Relaxed crystal structures

GaPO4 (P3121), relaxed in PBE:
{"group": "P3_121", "cell": {"a": 5.01, "c": 11.258}, "sites": [["Ga", "3a", 0.4608, 0, "1/3"], ["P", "3b", 0.4623, 0, "5/6"], ["O", "6c", 0.4072, 0.3113, 0.3939], ["O", "6c", 0.4123, 0.2674, 0.8737]]}

GaPO4 (I-4), relaxed in PBE:
{"group": "I-4", "cell": {"a": 5, "c": 7.487}, "sites": [["Ga", "2a", 0, 0, 0], ["P", "2c", 0, 0.5, 0.25], ["O", "8g", 0.1323, 0.2791, 0.1348]]}

Ga2(HPO3)3 (Pm), relaxed in PBE:
{"group": "Pm", "cell": {"a": 7.94, "b": 5.244, "c": 8.005, "beta": 116.45}, "sites": [["Ga", "1a", 0, 0, 0], ["Ga", "1b", 0.6596, 0.5, 0.3246], ["P", "1b", 0.2394, 0.5, 0.231], ["P", "1b", 0.7049, 0.5, 0.9573], ["P", "1a", 0.813, 0, 0.5602], ["O", "2c", 0.1937, 0.2524, 0.1183], ["O", "2c", 0.8155, 0.2525, -0.0132], ["O", "2c", 0.8201, 0.2372, 0.4504], ["O", "1b", 0.4536, 0.5, 0.3735], ["O", "1b", 0.5923, 0.5, 0.0749], ["O", "1a", 0.9775, 0, 0.7559], ["H", "1b", 0.1496, 0.5, 0.3483], ["H", "1b", 0.5615, 0.5, 0.7728], ["H", "1a", 0.6414, 0, 0.5731]]}

Ga2(HPO3)3 (P1), relaxed in PBE:
{"group": "P1", "cell": {"a": 7.498, "b": 5.03, "c": 8.492, "alpha": 87.69, "beta": 116.44, "gamma": 90.81}, "sites": [["Ga", "1a", 0, 0, 0], ["Ga", "1a", 0.7127, 0.4479, 0.3725], ["P", "1a", 0.2437, 0.4885, 0.2297], ["P", "1a", 0.714, 0.4833, 0.9967], ["P", "1a", 0.8328, -0.0683, 0.5975], ["O", "1a", 0.1858, 0.3038, 0.0764], ["O", "1a", 0.2037, 0.7866, 0.1754], ["O", "1a", 0.7983, 0.1985, 0.0225], ["O", "1a", 0.8112, 0.6917, 0.9249], ["O", "1a", 0.8208, 0.1118, 0.44], ["O", "1a", 0.8757, 0.6458, 0.5635], ["O", "1a", 0.4651, 0.4557, 0.3689], ["O", "1a", 0.7169, 0.578, 0.1705], ["O", "1a", 0.9916, 0.0277, 0.7737], ["H", "1a", 0.1403, 0.417, 0.3286], ["H", "1a", 0.5122, 0.4663, 0.8744], ["H", "1a", 0.6448, -0.062, 0.5969]]}

Ga2P3O9F3 (P1), relaxed in PBE:
{"group": "P1", "cell": {"a": 8.162, "b": 5.04, "c": 8.443, "alpha": 89.15, "beta": 116.14, "gamma": 89.65}, "sites": [["Ga", "1a", 0, 0, 0], ["Ga", "1a", 0.6827, 0.4443, 0.3551], ["P", "1a", 0.2438, 0.5008, 0.2058], ["P", "1a", 0.7434, 0.4752, 1.009], ["P", "1a", 0.7986, 0.9362, 0.5879], ["O", "1a", 0.1645, 0.3039, 0.0583], ["O", "1a", 0.2074, 0.7937, 0.1484], ["O", "1a", 0.8264, 0.1946, 0.0472], ["O", "1a", 0.8437, 0.6814, 0.9555], ["O", "1a", 0.7763, 0.1061, 0.4265], ["O", "1a", 0.819, 0.644, 0.5517], ["O", "1a", 0.4475, 0.4565, 0.3273], ["O", "1a", 0.7008, 0.5699, 0.1601], ["O", "1a", 0.9514, 0.0285, 0.7592], ["F", "1a", 0.1549, 0.4517, 0.3356], ["F", "1a", 0.5515, 0.4484, 0.8477], ["F", "1a", 0.6147, 0.9669, 0.6028]]}

LiGaSiO4 (I-4), relaxed in PBE:
{"group": "I-4", "cell": {"a": 4.724, "c": 7.706}, "sites": [["Ga", "2a", 0, 0, 0], ["Li", "2b", 0, 0, 0.5], ["Si", "2c", 0, 0.5, 0.25], ["O", "8g", 0.1832, 0.2824, 0.1269]]}

GaPO4 (C2221), relaxed in PBE:
{"group": "C222_1", "cell": {"a": 7.159, "b": 7.129, "c": 7.074}, "sites": [["Ga", "4b", 0, 0.1922, 0.25], ["P", "4a", 0.3106, 0, 0], ["O", "8c", 0.1918, 0.0338, 0.1796], ["O", "8c", 0.4359, 0.1733, 0.9623]]}

Ga2(HPO3)3·H2O (P1), relaxed in PBE:
{"group": "P1", "cell": {"a": 8.901, "b": 4.844, "c": 8.444, "alpha": 87.07, "beta": 117.95, "gamma": 91.16}, "sites": [["Ga", "1a", 0, 0, 0], ["Ga", "1a", 0.6643, 0.4645, 0.3508], ["P", "1a", 0.2661, 0.483, 0.1623], ["P", "1a", 0.7968, 0.4701, 1.0741], ["P", "1a", 0.7304, 0.9357, 0.6012], ["O", "1a", 0.1656, 0.2923, 0.0076], ["O", "1a", 0.1816, 0.7624, 0.1507], ["O", "1a", 0.923, 0.2274, 0.1227], ["O", "1a", 0.8269, 0.7166, 0.9725], ["O", "1a", 0.6793, 0.0911, 0.4179], ["O", "1a", 1.3227, 0.2875, 0.7495], ["O", "1a", 0.4447, 0.5379, 0.1769], ["O", "1a", 0.804, 0.5588, 0.2529], ["O", "1a", 0.905, 0.0272, 0.7458], ["O", "1a", 0.7212, 0.6231, 0.5667], ["H", "1a", 0.2901, 0.3513, 0.3255], ["H", "1a", 0.2714, 0.2682, 0.8296], ["H", "1a", 0.6067, 0.9882, 0.6551], ["H", "1a", 0.6309, 0.3763, 0.962], ["H", "1a", 0.2624, 0.4446, 0.6704]]}

GaPO4 (Cmcm), relaxed in PBE:
{"group": "Cmcm", "cell": {"a": 5.245, "b": 7.788, "c": 6.349}, "sites": [["Ga", "4a", 0, 0, 0], ["P", "4c", 0, 0.3451, 0.25], ["O", "8f", 0, 0.2394, 0.0475], ["O", "8g", 0.2446, 0.4646, 0.25]]}
